Relaxed structures from a DFT study of 4H-SiC (P63mc) with Al on 2.78% of the C sites (1.3×10²¹ cm⁻³); periodic array of neutral dopants, site beside 4 Si (quasi-cubic), at the undoped r2SCAN lattice

They can include metastable forms, forms that only their symmetry keeps from distorting, and reference structures, such as a clean host or a free molecule. Many lattices were held, and may come from another functional.

A doped cell (1 Al, 35 C and 36 Si atoms, net moment 0.8 μB), relaxed in r2SCAN on the undoped crystal's lattice:
72
Lattice="9.2335 0 0 -4.6167 7.9964 0 0 0 10.0772" pbc="T T T"
Si 3.078 0.005 0.013
Si -1.539 2.665 0.004
Si 1.543 2.663 0.013
Si 4.613 2.663 0.013
Si -3.079 5.331 0.004
Si 0.001 5.331 0.004
C 0.051 0.029 1.796
C 6.105 0.029 1.796
C 3.078 5.273 1.796
C 3.078 0 1.892
C 1.539 2.665 1.892
C 4.617 2.665 1.892
C 7.695 2.663 1.896
C 0.002 5.332 1.896
C 6.153 5.332 1.896
Si 3.078 7.108 2.184
Si 0.006 1.77 2.509
Si 3.078 1.777 2.517
Si 6.15 1.77 2.509
Si -1.539 4.442 2.526
Si 1.548 4.441 2.509
Si 4.607 4.441 2.509
Si -3.081 7.117 2.509
Si 0.004 7.117 2.509
C 0.019 1.818 4.408
C 3.078 1.777 4.414
C 6.136 1.818 4.408
C -1.539 4.442 4.417
C 1.513 4.405 4.408
C 4.643 4.405 4.408
C -3.032 7.104 4.408
C -0.045 7.104 4.408
Al 3.078 7.108 4.371
Si 3.078 0.002 5.04
Si -1.539 2.666 5.038
Si 1.541 2.664 5.04
Si 4.615 2.664 5.04
Si -3.077 5.33 5.038
Si -0.001 5.33 5.038
Si 0.231 0.134 5.179
Si 5.924 0.134 5.179
Si 3.078 5.064 5.179
C 3.078 0.001 6.928
C -1.539 2.666 6.924
C 1.54 2.665 6.928
C 4.616 2.665 6.928
C -3.077 5.33 6.924
C -0.001 5.33 6.924
C 0.04 0.023 7.022
C 6.115 0.023 7.022
C 3.078 5.284 7.022
Si 1.569 0.906 7.598
Si 4.586 0.906 7.598
Si 7.695 0.9 7.569
Si 3.078 3.519 7.598
Si 0.001 3.553 7.561
Si 6.154 3.553 7.561
Si -1.539 6.221 7.561
Si 1.529 6.214 7.569
Si 4.627 6.214 7.569
C 7.695 0.895 9.448
C 1.533 6.216 9.448
C 4.623 6.216 9.448
C 1.569 0.906 9.455
C 4.587 0.906 9.455
C 3.078 3.519 9.455
C 0.002 3.553 9.458
C 6.154 3.553 9.458
C -1.539 6.222 9.458
Si 0.028 0.016 10.026
Si 6.127 0.016 10.026
Si 3.078 5.298 10.026

A doped cell (1 Al, 35 C and 36 Si atoms, net moment 0.8 μB), relaxed in r2SCAN on the undoped crystal's lattice:
72
Lattice="9.2335 0 0 -4.6167 7.9964 0 0 0 10.0772" pbc="T T T"
Si 4.618 2.664 0.012
Al 0.001 -0.001 1.821
C 3.123 0.009 1.881
C 6.113 0.009 1.881
C 1.571 2.697 1.88
C 4.618 2.664 1.9
C 7.665 2.697 1.881
C 0.001 5.33 1.884
C 3.066 5.287 1.881
C 6.17 5.287 1.881
Si 3.081 1.777 2.53
Si 6.155 1.777 2.53
Si -1.541 4.44 2.511
Si 1.543 4.439 2.511
Si 4.618 4.439 2.53
Si 0.001 7.111 2.511
Si 0.001 2.037 2.648
Si -2.851 6.976 2.648
Si 2.853 6.976 2.648
C 3.075 1.774 4.424
C 6.161 1.773 4.424
C -1.536 4.442 4.402
C 1.538 4.443 4.402
C 4.618 4.446 4.423
C 0.001 7.105 4.402
C 0.001 1.827 4.497
C -3.032 7.081 4.497
C 3.035 7.081 4.496
Si 4.618 2.664 5.044
Si 0.001 5.33 5.035
Si -4.616 7.995 5.012
Si -1.549 2.686 5.063
Si 1.551 2.687 5.063
Si -3.063 5.309 5.063
Si 3.065 5.309 5.063
Si -1.513 7.994 5.063
Si 1.515 7.994 5.063
C -1.548 2.685 6.925
C 1.55 2.685 6.926
C 4.618 2.664 6.933
C -3.064 5.311 6.926
C 0.001 5.33 6.925
C 3.066 5.311 6.925
C -4.616 7.995 6.906
C -1.515 7.993 6.925
C 1.517 7.993 6.925
Si 1.569 0.904 7.501
Si 7.667 0.904 7.501
Si 4.618 6.185 7.501
Si 4.618 0.893 7.576
Si 3.084 3.55 7.576
Si 6.151 3.55 7.576
Si 0.001 3.554 7.556
Si -1.537 6.218 7.556
Si 1.539 6.218 7.556
C 1.59 0.916 9.355
C 7.646 0.916 9.355
C 4.618 6.161 9.355
C 4.618 0.889 9.463
C 0.001 3.552 9.451
C 3.08 3.552 9.463
C 6.155 3.552 9.463
C -1.538 6.219 9.451
C 1.54 6.218 9.451
Si -4.616 7.995 9.733
Si 3.074 0.001 10.064
Si 6.162 0.001 10.064
Si 1.539 2.659 10.064
Si 7.696 2.659 10.064
Si 0.001 5.33 10.075
Si 3.083 5.333 10.064
Si 6.152 5.333 10.064
